Relaxed structures from a DFT study of B on Si's site next to a vacancy of O in HfSiO4 (I41/amd)

They can include metastable forms and reference structures, such as a clean host or a free molecule. Learned potentials proposed many of the starting structures, and made any amorphous part.

A periodic cell (BHf30O119Si29, net moment 1 μB), relaxed in DD-r2SCAN (26.9% exact exchange):
179
Lattice="9.8282 3.2761 8.9057 3.2761 -9.8282 -8.9057 -3.2761 9.8282 -8.9057" pbc="T T T"
O 0.002 1.203 -15.91
O 1.203 -3.271 -14.427
O 1.205 -0.006 -13.775
Hf 3.269 -0.003 -13.361
Si 0.015 3.274 -13.36
O 3.277 -2.071 -12.942
O 3.268 2.062 -12.937
O 0.007 2.068 -12.288
O 0.008 4.482 -12.291
Si 3.275 -3.277 -11.873
Si 3.285 3.275 -11.877
O 2.066 -0.006 -11.457
O 4.483 0.011 -11.468
O -2.072 6.539 -11.456
O 2.067 -3.276 -10.805
O 4.484 -3.275 -10.805
O 2.076 3.276 -10.806
O 4.492 3.298 -10.817
Si 3.285 -6.553 -10.383
Si 3.277 0.001 -10.394
Hf 0.004 3.275 -10.388
Hf 6.551 3.293 -10.433
O 6.548 -1.193 -9.99
O -0.01 1.206 -9.964
O 6.549 1.216 -10.033
O 0 5.343 -9.973
O 3.288 -7.76 -9.316
O 3.286 -5.344 -9.318
O 3.279 -1.205 -9.325
O 3.274 1.21 -9.328
O 3.268 5.342 -9.319
Hf 3.279 -3.276 -8.904
Si 6.547 0.02 -8.931
Hf 3.279 3.276 -8.905
Hf 9.822 3.275 -8.906
Si -0.004 6.55 -8.905
O 1.208 -3.274 -8.489
O 5.349 -3.274 -8.486
O 1.205 3.271 -8.483
O 5.341 3.284 -8.496
O 7.759 3.283 -8.496
O 5.342 0.022 -7.856
O 7.752 0.02 -7.857
O 5.357 -6.552 -7.828
O 1.2 -0.003 -7.83
O -1.212 6.547 -7.837
O 1.202 6.546 -7.834
Hf 3.293 -6.556 -7.417
Si 6.558 -3.279 -7.419
Hf 3.264 0.001 -7.423
Si -0.004 3.267 -7.416
Si 6.55 3.278 -7.431
Hf 3.275 6.543 -7.422
O 3.278 -4.484 -7.005
O 3.277 -2.069 -7.006
O 3.274 2.067 -7.004
O 9.825 2.063 -7.007
O 3.274 4.48 -7.003
O 6.572 -4.487 -6.351
O 6.559 -2.069 -6.354
O 6.548 2.072 -6.359
O 6.552 4.481 -6.354
O -0.001 8.618 -6.354
O -0.017 2.058 -6.348
O -0.009 4.474 -6.345
Hf 6.593 -6.562 -5.912
Si 3.278 -3.276 -5.938
Hf 6.543 0.005 -5.949
Si 3.274 3.274 -5.935
Si 9.826 3.27 -5.938
Hf -0.001 6.547 -5.936
Hf 6.559 6.545 -5.938
O 4.503 -6.557 -5.519
O 2.05 -0.003 -5.519
O 4.471 -0.001 -5.526
O 8.614 0.004 -5.528
O 2.069 6.551 -5.518
O 4.486 6.553 -5.521
O 8.634 6.55 -5.523
O 2.071 -3.278 -4.869
O 4.486 -3.277 -4.871
O 2.067 3.276 -4.867
O 4.481 3.278 -4.866
O 8.62 3.274 -4.869
O 2.072 9.84 -4.875
O 8.626 -3.32 -4.84
Hf 6.555 -3.278 -4.451
Si 3.262 0.001 -4.455
Si 9.821 0.01 -4.458
Hf 6.551 3.275 -4.454
Si 3.279 6.565 -4.451
Hf -0.001 3.27 -4.447
O 6.561 -5.351 -4.044
O 6.551 -1.209 -4.04
O -0.01 1.199 -4.042
O 6.547 1.205 -4.043
O -0.006 5.342 -4.033
O 6.557 5.344 -4.037
O 6.555 7.756 -4.038
O 3.27 -1.207 -3.386
O 9.823 -1.196 -3.389
O 3.269 1.209 -3.384
O 9.823 1.213 -3.384
O 3.278 5.359 -3.379
O 3.278 7.784 -3.392
Hf 3.274 -3.277 -2.969
Si 6.548 -0.001 -2.973
Hf 3.281 3.282 -2.964
Hf 9.824 3.279 -2.964
Si 6.556 6.551 -2.967
Hf 3.274 9.871 -3.001
Hf 9.829 -3.248 -2.939
O 5.343 -3.281 -2.555
O 1.212 3.273 -2.55
O 5.347 3.278 -2.551
O 7.758 3.276 -2.551
O 5.341 9.833 -2.56
O 7.758 -3.279 -2.544
O 11.902 -3.279 -2.541
O 1.198 0 -1.901
O 5.341 -0.002 -1.905
O 7.757 -0.001 -1.905
O 5.348 6.554 -1.901
O 7.763 6.552 -1.898
Si 6.546 -3.279 -1.482
Hf 3.27 0.001 -1.485
Hf 9.826 0.008 -1.482
Si 6.552 3.276 -1.479
Hf 3.279 6.565 -1.485
Si 6.546 9.823 -1.485
O 9.831 -4.48 -1.107
O 3.273 -2.071 -1.068
O 9.831 -2.067 -1.061
O 3.289 2.073 -1.06
O 9.815 2.071 -1.058
O 3.288 4.487 -1.059
O 6.546 -2.073 -0.416
O 6.552 2.066 -0.415
O 6.553 4.483 -0.412
O 6.544 8.618 -0.41
O 6.547 11.034 -0.422
Si 9.833 -3.286 -0.005
Hf 6.549 -0.002 -0.007
Si 3.287 3.28 0.012
Si 9.819 3.277 0.014
Hf 6.554 6.543 0.008
O 2.066 -0.002 0.416
O 4.48 -0.007 0.414
O 8.621 -0.006 0.414
O 4.486 6.557 0.416
O 8.619 6.551 0.42
O 8.624 -3.295 1.059
O 11.042 -3.292 1.061
O 4.491 3.277 1.094
O 8.616 3.275 1.095
Si 3.274 -0.003 1.483
Si 9.828 -0.004 1.483
Hf 6.553 3.265 1.515
Hf 6.546 9.818 1.484
O 6.553 -1.225 1.901
O 6.551 1.181 1.879
O 6.552 5.326 1.911
O 6.55 7.741 1.927
O 9.828 -1.214 2.548
O 3.277 1.202 2.555
O 9.825 1.2 2.556
Si 6.552 -0.014 2.957
Hf 9.789 3.263 2.995
Si 6.552 6.519 2.99
O 5.424 3.168 3.443
O 7.681 3.167 3.443
O 7.756 0.012 4.03
O 7.754 6.507 4.067
B 6.552 2.887 4.197
Hf 9.832 -0.006 4.452
O 9.834 2.059 4.876
O 6.552 2.225 5.407
Si 9.818 3.273 5.935
O 8.61 3.297 6.995

A periodic cell (BHf30O119Si29, charge +1), relaxed in r2SCAN:
179
Lattice="9.8719 3.2906 8.956 3.2906 -9.8719 -8.956 -3.2906 9.8719 -8.956" pbc="T T T"
O -0.003 1.238 -16.172
Si -0.005 0.061 -14.992
O 1.212 -3.295 -14.512
O 1.206 0.071 -13.909
Hf 3.285 0.012 -13.447
Si 0.001 3.307 -13.416
O 3.282 -2.057 -13.014
O 3.286 2.084 -13.022
O 0 2.089 -12.354
O 0.003 4.52 -12.349
Si 3.289 -3.278 -11.954
Si 3.286 3.295 -11.939
O 2.158 -6.472 -11.463
O 2.066 0.004 -11.544
O 4.499 0.008 -11.526
O -2.071 6.561 -11.524
O 2.083 -3.316 -10.862
O 4.494 -3.315 -10.862
O 2.075 3.292 -10.86
O 4.504 3.291 -10.866
B 3.292 -6.186 -10.717
Si 3.278 -0.003 -10.458
Hf -0.002 3.293 -10.437
Hf 6.565 3.293 -10.446
O 6.571 -1.216 -10.029
O -0.008 1.213 -10.04
O 6.594 1.215 -10.029
O 0.004 5.372 -10.029
O 3.292 -5.636 -9.446
O 3.281 -1.232 -9.39
O 3.28 1.205 -9.372
O 3.302 5.368 -9.369
Hf 3.291 -3.292 -8.992
Si 6.581 -0.002 -8.953
Hf 3.283 3.292 -8.951
Si -0.001 6.585 -8.954
O 1.226 -3.298 -8.541
O 5.356 -3.305 -8.543
O 1.211 3.29 -8.536
O 5.369 3.293 -8.546
O 7.805 3.278 -8.538
O 5.328 -6.621 -7.892
O 1.21 -0.001 -7.883
O 5.364 0.002 -7.879
O 7.801 -0.006 -7.879
O -1.221 6.583 -7.881
O 1.216 6.589 -7.88
Si 6.575 -3.295 -7.465
Hf 3.284 0.011 -7.465
Si -0.002 3.29 -7.456
Si 6.58 3.288 -7.465
Hf 3.297 6.583 -7.465
Hf 3.292 -6.49 -7.4
O 3.292 -4.473 -7.075
O 3.294 -2.064 -7.067
O 9.868 2.075 -7.055
O 3.281 2.083 -7.04
O 3.281 4.508 -7.04
O 6.569 -4.513 -6.392
O 6.579 -2.08 -6.389
O -0.001 2.076 -6.381
O 6.577 2.075 -6.39
O -0.003 4.508 -6.386
O 6.572 4.508 -6.396
O -0.001 8.663 -6.389
Hf 6.595 -6.582 -5.964
Si 3.294 -3.256 -5.974
Hf -0.003 0.008 -5.972
Hf 6.574 -0.003 -5.969
Si 3.282 3.296 -5.958
Hf 0.005 6.584 -5.977
Hf 6.571 6.578 -5.966
O 4.499 -6.561 -5.551
O 2.069 0.004 -5.554
O 8.658 -0.011 -5.554
O 2.077 6.589 -5.556
O 4.505 6.585 -5.552
O 8.667 6.601 -5.551
O 4.499 0.007 -5.547
O 8.656 3.358 -4.952
O 2.08 -3.282 -4.902
O 4.508 -3.283 -4.902
O 8.663 -3.299 -4.882
O 2.072 3.294 -4.868
O 4.498 3.296 -4.887
O 2.075 9.882 -4.892
Hf 6.595 -3.288 -4.476
Si 3.28 0.012 -4.474
Si 9.872 0.004 -4.475
Hf 0.002 3.305 -4.457
Hf 6.569 3.293 -4.488
Si 3.288 6.585 -4.477
O 6.581 -5.363 -4.059
O 6.583 -1.213 -4.063
O 6.588 1.217 -4.066
O 0.001 5.392 -4.082
O 6.581 5.371 -4.07
O 6.582 7.798 -4.061
O 0 1.238 -4.048
O 9.898 -5.36 -3.39
O 3.273 -1.202 -3.394
O 9.875 -1.204 -3.392
O 3.263 1.225 -3.392
O 9.875 1.233 -3.419
O 3.286 5.372 -3.397
O 3.283 7.798 -3.399
Hf 3.303 -3.283 -2.981
Hf 9.909 -3.277 -2.954
Si 0 0.037 -2.972
Si 6.585 0.003 -2.989
Hf 3.256 3.305 -2.96
Hf 9.863 3.305 -3.008
Si 6.582 6.579 -2.986
Hf 3.282 9.873 -2.983
O 5.38 -3.285 -2.568
O 7.819 -3.287 -2.563
O 5.348 3.291 -2.57
O 7.786 3.288 -2.588
O 5.365 9.848 -2.564
O 1.135 3.398 -2.508
O 5.368 0.003 -1.915
O 7.798 0.003 -1.909
O 1.191 0.059 -1.856
O 5.367 6.574 -1.91
O 7.796 6.574 -1.909
Si 6.599 -3.289 -1.492
Hf 3.307 0.006 -1.492
Hf 9.865 0.007 -1.491
Si 6.571 3.282 -1.504
Hf 3.298 6.582 -1.493
Si 6.583 9.799 -1.506
O 9.902 -4.5 -1.075
O 3.28 -2.071 -1.076
O 9.879 -2.067 -1.062
O 3.264 2.081 -1.076
O 9.873 2.078 -1.086
O 3.287 4.511 -1.065
O 6.591 -2.074 -0.414
O 6.576 2.071 -0.423
O 6.579 4.492 -0.419
O 6.583 8.617 -0.406
O 6.582 11.017 -0.414
Si 9.9 -3.288 0.005
Hf 6.586 -0.001 0.003
Si 3.266 3.292 0.004
Si 9.867 3.29 -0.006
Hf 6.582 6.55 0.007
Hf 6.58 12.967 -0.013
O 2.064 -0.01 0.417
O 4.499 0.005 0.408
O 8.665 0.011 0.419
O 4.502 6.579 0.419
O 8.656 6.575 0.42
O 8.683 -3.286 1.082
O 11.129 -3.331 1.066
O 4.484 3.293 1.081
O 8.654 3.286 1.074
Si 3.289 0.002 1.489
Si 9.881 0.003 1.495
Hf 6.578 3.282 1.489
Hf 6.581 9.819 1.525
O 6.583 -1.212 1.91
O 6.578 1.215 1.908
O 6.589 5.352 1.921
O 6.593 7.774 1.928
O 9.888 -1.218 2.565
O 3.296 1.221 2.559
O 9.878 1.215 2.579
Si 6.582 0.002 2.988
Si 6.59 6.56 3.007
O 5.371 3.292 3.412
O 7.801 3.288 3.405
O 7.797 0.004 4.064
O 7.8 6.574 4.094
Hf 9.873 0.006 4.478
Si 6.592 3.298 4.485
O 9.872 2.09 4.934
O 6.599 2.085 5.568
O 8.681 3.349 7.101

A periodic cell (BHf30O119Si29, net moment 1 μB), relaxed in r2SCAN:
179
Lattice="9.8719 3.2906 8.956 3.2906 -9.8719 -8.956 -3.2906 9.8719 -8.956" pbc="T T T"
O 0.003 1.21 -16.002
O 1.211 -3.285 -14.511
O 1.212 -0.005 -13.851
Hf 3.284 -0.003 -13.436
Si 0.015 3.289 -13.436
O 3.292 -2.078 -13.017
O 3.283 2.069 -13.012
O 0.006 2.076 -12.356
O 0.008 4.504 -12.359
Si 3.29 -3.292 -11.94
Si 3.299 3.29 -11.944
O 2.073 -0.006 -11.523
O 4.505 0.011 -11.535
O -2.079 6.568 -11.523
O 2.074 -3.29 -10.864
O 4.506 -3.29 -10.865
O 2.083 3.291 -10.865
O 4.515 3.314 -10.878
Si 3.292 0.001 -10.453
Hf 6.58 3.303 -10.49
Si 3.3 -6.582 -10.443
Hf 0.004 3.29 -10.446
O 6.578 1.22 -10.091
O 6.577 -1.203 -10.047
O -0.011 1.214 -10.021
O 0 5.364 -10.031
O 3.303 -7.796 -9.367
O 3.3 -5.366 -9.37
O 3.293 -1.213 -9.376
O 3.289 1.218 -9.379
O 3.282 5.364 -9.371
Hf 3.294 -3.29 -8.955
Si 6.576 0.018 -8.981
Hf 3.293 3.291 -8.956
Hf 9.865 3.29 -8.956
Si -0.004 6.579 -8.955
O 1.215 -3.288 -8.539
O 5.371 -3.289 -8.536
O 1.213 3.285 -8.533
O 5.363 3.299 -8.545
O 7.795 3.297 -8.545
O 5.379 -6.582 -7.871
O 1.207 -0.003 -7.873
O 5.363 0.021 -7.898
O 7.789 0.019 -7.899
O -1.22 6.576 -7.88
O 1.21 6.575 -7.876
Hf 3.307 -6.585 -7.46
Si 6.587 -3.294 -7.461
Hf 3.279 0.001 -7.465
Si -0.004 3.282 -7.458
Si 6.579 3.292 -7.473
Hf 3.29 6.572 -7.465
O 3.292 -4.506 -7.047
O 3.291 -2.076 -7.048
O 3.288 2.074 -7.045
O 9.869 2.07 -7.049
O 3.288 4.502 -7.044
O 6.601 -4.51 -6.384
O 6.589 -2.076 -6.388
O -0.018 2.065 -6.381
O 6.577 2.078 -6.393
O -0.009 4.496 -6.379
O 6.581 4.502 -6.388
O -0.001 8.654 -6.388
Si 3.293 -3.291 -5.972
Hf 6.572 0.005 -5.982
Si 3.288 3.288 -5.968
Si 9.87 3.285 -5.972
Hf -0.001 6.577 -5.969
Hf 6.588 6.573 -5.973
Hf 6.623 -6.591 -5.945
O 4.525 -6.587 -5.552
O 2.057 -0.004 -5.553
O 4.493 -0.001 -5.559
O 8.65 0.005 -5.561
O 2.076 6.581 -5.551
O 4.509 6.582 -5.555
O 8.67 6.58 -5.556
O 2.078 -3.293 -4.895
O 4.508 -3.291 -4.897
O 8.663 -3.335 -4.865
O 2.074 3.29 -4.893
O 4.503 3.293 -4.891
O 8.656 3.289 -4.894
O 2.079 9.883 -4.901
Hf 6.584 -3.293 -4.476
Si 3.276 0 -4.481
Si 9.865 0.013 -4.483
Hf -0.001 3.285 -4.472
Hf 6.581 3.29 -4.479
Si 3.294 6.595 -4.477
O 6.591 -5.372 -4.069
O 6.581 -1.217 -4.065
O -0.011 1.207 -4.067
O 6.576 1.213 -4.067
O -0.006 5.364 -4.058
O 6.587 5.366 -4.062
O 6.585 7.793 -4.064
O 3.285 -1.215 -3.403
O 9.867 -1.201 -3.406
O 3.284 1.216 -3.402
O 9.866 1.222 -3.401
O 3.292 5.381 -3.397
O 3.293 7.82 -3.409
Hf 3.289 -3.292 -2.985
Hf 9.873 -3.256 -2.957
Si 6.577 -0.001 -2.99
Hf 3.296 3.296 -2.981
Hf 9.867 3.295 -2.981
Si 6.586 6.58 -2.984
Hf 3.289 9.915 -3.019
O 5.365 -3.296 -2.571
O 7.794 -3.294 -2.56
O 11.952 -3.294 -2.558
O 1.22 3.288 -2.567
O 5.369 3.292 -2.568
O 7.794 3.29 -2.567
O 5.363 9.876 -2.577
O 1.205 0 -1.91
O 5.363 -0.002 -1.913
O 7.793 -0.001 -1.913
O 5.37 6.583 -1.91
O 7.8 6.581 -1.907
Si 6.575 -3.294 -1.491
Hf 3.285 0.001 -1.493
Hf 9.869 0.01 -1.49
Si 6.581 3.291 -1.487
Hf 3.294 6.594 -1.493
Si 6.575 9.867 -1.494
O 9.874 -4.503 -1.122
O 3.288 -2.078 -1.076
O 9.875 -2.074 -1.069
O 3.304 2.079 -1.068
O 9.858 2.079 -1.066
O 3.303 4.509 -1.067
O 6.576 -2.08 -0.416
O 6.581 2.074 -0.416
O 6.582 4.505 -0.412
O 6.573 8.654 -0.411
O 6.576 11.085 -0.423
Si 9.877 -3.304 -0.007
Hf 6.578 -0.001 -0.006
Si 3.302 3.294 0.012
Si 9.862 3.292 0.015
Hf 6.583 6.572 0.008
O 2.073 -0.002 0.416
O 4.502 -0.007 0.415
O 8.658 -0.005 0.414
O 4.509 6.585 0.416
O 8.655 6.58 0.421
O 8.66 -3.312 1.065
O 11.092 -3.309 1.067
O 4.513 3.291 1.103
O 8.652 3.289 1.104
Si 3.289 -0.003 1.492
Si 9.872 -0.004 1.492
Hf 6.582 3.28 1.525
Hf 6.575 9.862 1.493
O 6.582 -1.233 1.91
O 6.58 1.189 1.889
O 6.582 5.347 1.921
O 6.579 7.777 1.937
O 9.872 -1.222 2.564
O 3.292 1.21 2.571
O 9.869 1.207 2.573
Si 6.581 -0.014 2.974
Hf 9.831 3.278 3.013
Si 6.581 6.548 3.008
O 5.446 3.185 3.464
O 7.717 3.184 3.464
O 7.793 0.012 4.055
O 7.79 6.536 4.093
B 6.581 2.904 4.225
Hf 9.876 -0.006 4.477
O 9.878 2.066 4.902
O 6.581 2.232 5.439
Si 9.861 3.287 5.969
O 8.645 3.313 7.035

A periodic cell (BHf30O119Si29, charge +2, net moment 1 μB), relaxed in HSEsol:
179
Lattice="9.8199 3.2733 8.8908 3.2733 -9.8199 -8.8908 -3.2733 9.8199 -8.8908" pbc="T T T"
O 0.001 1.207 -16.037
Si 0.002 0.029 -14.871
O 1.209 -3.292 -14.408
O 1.204 0.05 -13.792
Hf 3.271 0.004 -13.343
Si 0.001 3.279 -13.286
O 3.265 -2.068 -12.909
O 3.278 2.073 -12.928
O 0.002 2.066 -12.243
O 0 4.491 -12.241
Si 3.27 -3.291 -11.858
Si 3.274 3.28 -11.849
O 2.061 0.014 -11.46
O -2.064 6.521 -11.452
O 4.478 0.019 -11.445
O 2.082 -3.327 -10.751
O 4.457 -3.326 -10.751
O 2.067 3.282 -10.779
O 4.483 3.281 -10.779
B 3.275 -6.338 -10.735
Si 3.265 0.046 -10.387
Hf -0.001 3.274 -10.355
Hf 6.536 3.271 -10.371
O 6.53 -1.21 -9.958
O -0.003 1.201 -9.965
O 6.563 1.207 -9.96
O 0.001 5.345 -9.959
O 3.274 -5.91 -9.4
O 3.266 -1.171 -9.308
O 3.266 1.23 -9.295
O 3.284 5.352 -9.297
Hf 3.271 -3.136 -8.907
Si 6.546 -0.001 -8.886
Hf 3.276 3.295 -8.887
Si -0.002 6.551 -8.889
O 1.222 -3.278 -8.48
O 5.32 -3.282 -8.483
O 1.21 3.279 -8.485
O 5.351 3.282 -8.486
O 7.773 3.263 -8.483
O 5.248 -6.558 -7.88
O 1.207 -0.003 -7.817
O 5.335 0.006 -7.815
O 7.758 -0.009 -7.815
O -1.211 6.549 -7.815
O 1.208 6.559 -7.817
Si 6.535 -3.28 -7.41
Hf 3.271 0.047 -7.391
Si 0 3.273 -7.421
Si 6.556 3.276 -7.412
Hf 3.277 6.557 -7.414
Hf 3.274 -6.514 -7.244
O 3.271 -4.453 -7.079
O 3.273 -2.041 -7.012
O 9.82 2.046 -7.007
O 3.271 2.09 -6.991
O 3.273 4.497 -6.993
O 6.565 4.494 -6.35
O 6.523 -4.495 -6.344
O 6.541 -2.073 -6.337
O 0.002 2.067 -6.344
O 6.549 2.072 -6.337
O -0.003 4.479 -6.346
O -0.003 8.622 -6.33
Hf 6.579 -6.545 -5.901
Si 3.271 -3.261 -5.949
Hf 6.544 -0.001 -5.926
Si 3.275 3.295 -5.915
Hf 6.515 6.546 -5.902
Hf 0.002 6.554 -5.934
O 4.475 -6.539 -5.488
O 2.062 0.016 -5.517
O 4.475 0.015 -5.513
O 8.616 -0.018 -5.515
O 2.061 6.551 -5.521
O 4.474 6.552 -5.511
O 8.619 6.553 -5.488
O 2.067 -3.286 -4.876
O 4.475 -3.288 -4.876
O 8.619 3.323 -4.901
O 2.063 9.827 -4.852
O 8.612 -3.29 -4.843
O 2.067 3.282 -4.834
O 4.482 3.289 -4.846
Hf 0.001 3.274 -4.504
Hf 6.551 3.27 -4.456
Hf 6.544 -3.269 -4.45
Si 3.266 0.012 -4.441
Si 9.824 -0.007 -4.442
Si 3.26 6.548 -4.441
O 6.554 -5.337 -4.037
O 6.543 -1.207 -4.04
O 0 1.231 -4.038
O 6.555 1.208 -4.041
O 0.001 5.329 -4.043
O 6.539 5.339 -4.042
O 6.54 7.749 -4.034
O 9.841 -5.337 -3.365
O 3.255 -1.199 -3.371
O 9.829 -1.21 -3.363
O 3.257 1.217 -3.363
O 9.834 1.21 -3.382
O 3.258 5.34 -3.367
O 3.253 7.75 -3.363
Hf 3.278 -3.267 -2.963
Si 0.003 0.036 -2.96
Si 6.548 0.001 -2.967
Hf 9.816 3.275 -2.976
Si 6.545 6.539 -2.959
Hf 3.27 9.819 -2.961
Hf 9.812 -3.273 -2.946
Hf 3.284 3.28 -2.948
O 5.344 -3.266 -2.561
O 7.762 -3.268 -2.554
O 5.334 3.268 -2.557
O 7.752 3.265 -2.57
O 5.338 9.789 -2.552
O 11.946 -3.24 -2.502
O 1.149 3.304 -2.503
O 5.34 0.002 -1.894
O 7.754 -0.001 -1.892
O 5.336 6.533 -1.889
O 7.752 6.533 -1.89
O 1.186 0.062 -1.845
Si 6.55 -3.265 -1.484
Hf 3.29 0.001 -1.481
Hf 9.805 0.002 -1.481
Si 6.547 3.26 -1.49
Hf 3.282 6.549 -1.481
Si 6.549 9.74 -1.497
O 9.84 -4.479 -1.075
O 3.258 -2.062 -1.075
O 9.831 -2.065 -1.069
O 3.256 2.067 -1.073
O 9.832 2.062 -1.079
O 3.263 4.481 -1.072
O 6.556 -2.062 -0.407
O 6.54 2.058 -0.412
O 6.54 4.461 -0.409
O 6.549 8.566 -0.399
O 6.55 10.951 -0.411
Si 9.85 -3.273 -0.003
Hf 6.548 -0.001 0.004
Si 3.244 3.273 -0.003
Si 9.82 3.268 -0.002
Hf 6.543 6.511 0.006
Hf 6.549 12.887 -0.018
O 2.05 -0.009 0.41
O 4.471 0.003 0.405
O 8.622 0.001 0.409
O 4.469 6.536 0.409
O 8.609 6.537 0.407
O 11.119 -3.286 1.012
O 8.661 -3.272 1.089
O 4.434 3.272 1.089
O 8.612 3.261 1.072
Si 3.267 0.004 1.481
Si 9.827 -0.004 1.484
Hf 6.544 3.259 1.476
Hf 6.547 9.758 1.511
O 6.551 -1.206 1.892
O 6.542 1.205 1.891
O 6.546 5.317 1.9
O 6.551 7.722 1.904
O 9.84 -1.22 2.55
O 3.257 1.222 2.543
O 9.825 1.2 2.564
Si 6.546 0 2.967
Hf 9.818 3.267 2.958
Si 6.546 6.518 2.979
O 5.347 3.268 3.383
O 7.76 3.269 3.371
O 7.755 -0.002 4.04
O 7.754 6.533 4.059
Hf 9.82 0.002 4.445
Si 6.562 3.274 4.451
O 9.824 2.079 4.885
O 6.569 2.071 5.531
O 8.64 3.334 7.046

A periodic cell (BHf30O119Si29, charge +1), relaxed in HSEsol:
179
Lattice="9.8199 3.2733 8.8908 3.2733 -9.8199 -8.8908 -3.2733 9.8199 -8.8908" pbc="T T T"
O -0.003 1.229 -16.063
Si -0.006 0.062 -14.884
O 1.204 -3.279 -14.411
O 1.198 0.073 -13.804
Hf 3.267 0.012 -13.349
Si 0.001 3.29 -13.316
O 3.264 -2.047 -12.925
O 3.269 2.075 -12.931
O 0 2.079 -12.258
O 0.003 4.495 -12.253
Si 3.271 -3.26 -11.867
Si 3.269 3.278 -11.852
O 2.056 0.003 -11.465
O 2.148 -6.433 -11.383
O 4.474 0.008 -11.447
O -2.062 6.526 -11.445
O 2.073 -3.299 -10.779
O 4.47 -3.298 -10.779
O 2.065 3.275 -10.776
O 4.479 3.274 -10.782
B 3.275 -6.145 -10.641
Si 3.26 -0.004 -10.382
Hf -0.002 3.276 -10.36
Hf 6.532 3.275 -10.37
O 6.537 -1.208 -9.961
O -0.008 1.205 -9.972
O 6.56 1.208 -9.961
O 0.004 5.345 -9.961
O 3.275 -5.603 -9.372
O 3.263 -1.225 -9.317
O 3.263 1.198 -9.299
O 3.285 5.341 -9.296
Hf 3.274 -3.277 -8.926
Si 6.547 -0.001 -8.888
Hf 3.267 3.274 -8.885
Si 0 6.551 -8.889
O 1.219 -3.281 -8.484
O 5.329 -3.288 -8.486
O 1.204 3.273 -8.479
O 5.343 3.275 -8.489
O 7.764 3.26 -8.481
O 5.301 -6.585 -7.827
O 1.202 -0.001 -7.822
O 5.337 0.002 -7.817
O 7.759 -0.005 -7.817
O -1.213 6.55 -7.819
O 1.208 6.555 -7.818
Si 6.54 -3.277 -7.411
Hf 3.267 0.01 -7.411
Si -0.002 3.273 -7.402
Si 6.546 3.271 -7.411
Hf 3.279 6.548 -7.411
Hf 3.275 -6.455 -7.344
O 3.275 -4.448 -7.028
O 3.276 -2.055 -7.022
O 3.264 2.072 -6.993
O 9.816 2.064 -7.007
O 3.264 4.483 -6.993
O 6.535 -4.487 -6.34
O 6.545 -2.07 -6.338
O -0.001 2.067 -6.329
O 6.543 2.065 -6.339
O -0.003 4.483 -6.334
O 6.538 4.483 -6.345
O -0.003 8.619 -6.338
Hf 6.56 -6.547 -5.92
Si 3.277 -3.238 -5.931
Hf -0.003 0.008 -5.929
Hf 6.54 -0.003 -5.926
Si 3.265 3.278 -5.915
Hf 6.537 6.543 -5.922
Hf 0.004 6.55 -5.933
O 4.473 -6.526 -5.514
O 2.06 0.003 -5.519
O 4.474 0.007 -5.512
O 8.613 -0.012 -5.518
O 2.067 6.554 -5.52
O 4.48 6.55 -5.517
O 8.622 6.567 -5.514
O 2.07 -3.264 -4.862
O 4.483 -3.266 -4.861
O 8.611 3.342 -4.912
O 2.065 9.829 -4.852
O 8.62 -3.282 -4.841
O 2.062 3.276 -4.828
O 4.472 3.279 -4.846
Hf 6.534 3.275 -4.455
Hf 6.56 -3.271 -4.443
Si 3.264 0.013 -4.442
Si 9.82 0.003 -4.443
Hf 0.002 3.289 -4.425
Si 3.27 6.55 -4.445
O 0.001 5.365 -4.057
O 6.546 -5.336 -4.034
O 6.548 -1.206 -4.038
O 0 1.23 -4.023
O 6.554 1.209 -4.041
O 6.546 5.343 -4.044
O 6.548 7.755 -4.036
O 9.846 -5.333 -3.36
O 3.256 -1.194 -3.365
O 9.823 -1.197 -3.362
O 3.246 1.217 -3.363
O 9.823 1.224 -3.39
O 3.269 5.345 -3.368
O 3.266 7.756 -3.369
Hf 3.286 -3.265 -2.96
Si 0 0.034 -2.952
Si 6.551 0.003 -2.967
Hf 9.811 3.288 -2.986
Si 6.547 6.544 -2.963
Hf 3.265 9.821 -2.962
Hf 9.858 -3.26 -2.933
Hf 3.239 3.288 -2.938
O 5.354 -3.268 -2.555
O 5.32 3.273 -2.556
O 7.744 3.269 -2.575
O 5.338 9.795 -2.551
O 7.777 -3.27 -2.548
O 1.128 3.386 -2.493
O 5.341 0.004 -1.895
O 7.755 0.002 -1.89
O 5.339 6.539 -1.891
O 7.754 6.539 -1.89
O 1.184 0.054 -1.84
Si 6.564 -3.272 -1.481
Hf 3.288 0.006 -1.482
Hf 9.814 0.008 -1.48
Si 6.537 3.264 -1.493
Hf 3.28 6.548 -1.482
Si 6.549 9.746 -1.495
O 9.853 -4.476 -1.07
O 3.263 -2.06 -1.073
O 9.826 -2.057 -1.058
O 3.244 2.071 -1.072
O 9.821 2.068 -1.083
O 3.27 4.486 -1.062
O 6.556 -2.065 -0.406
O 6.541 2.06 -0.415
O 6.544 4.466 -0.411
O 6.548 8.572 -0.398
O 6.547 10.956 -0.406
Si 9.848 -3.27 0.006
Hf 6.551 -0.001 0.002
Si 3.249 3.275 0.005
Si 9.815 3.273 -0.006
Hf 6.548 6.515 0.008
Hf 6.545 12.898 -0.014
O 2.053 -0.009 0.409
O 4.473 0.005 0.4
O 8.621 0.011 0.411
O 4.477 6.545 0.411
O 8.612 6.541 0.413
O 8.638 -3.269 1.079
O 11.069 -3.313 1.065
O 4.459 3.276 1.078
O 8.61 3.269 1.071
Si 3.271 0.003 1.478
Si 9.829 0.003 1.484
Hf 6.544 3.264 1.478
Hf 6.546 9.768 1.512
O 6.548 -1.205 1.891
O 6.543 1.206 1.889
O 6.554 5.324 1.903
O 6.559 7.73 1.909
O 3.278 1.214 2.545
O 9.836 -1.21 2.551
O 9.827 1.208 2.564
Si 6.547 0.002 2.966
Si 6.556 6.525 2.985
O 5.344 3.275 3.382
O 7.758 3.27 3.375
O 7.755 0.004 4.039
O 7.759 6.539 4.07
Hf 9.821 0.005 4.445
Si 6.556 3.28 4.452
O 9.82 2.08 4.89
O 6.563 2.075 5.531
O 8.636 3.328 7.052
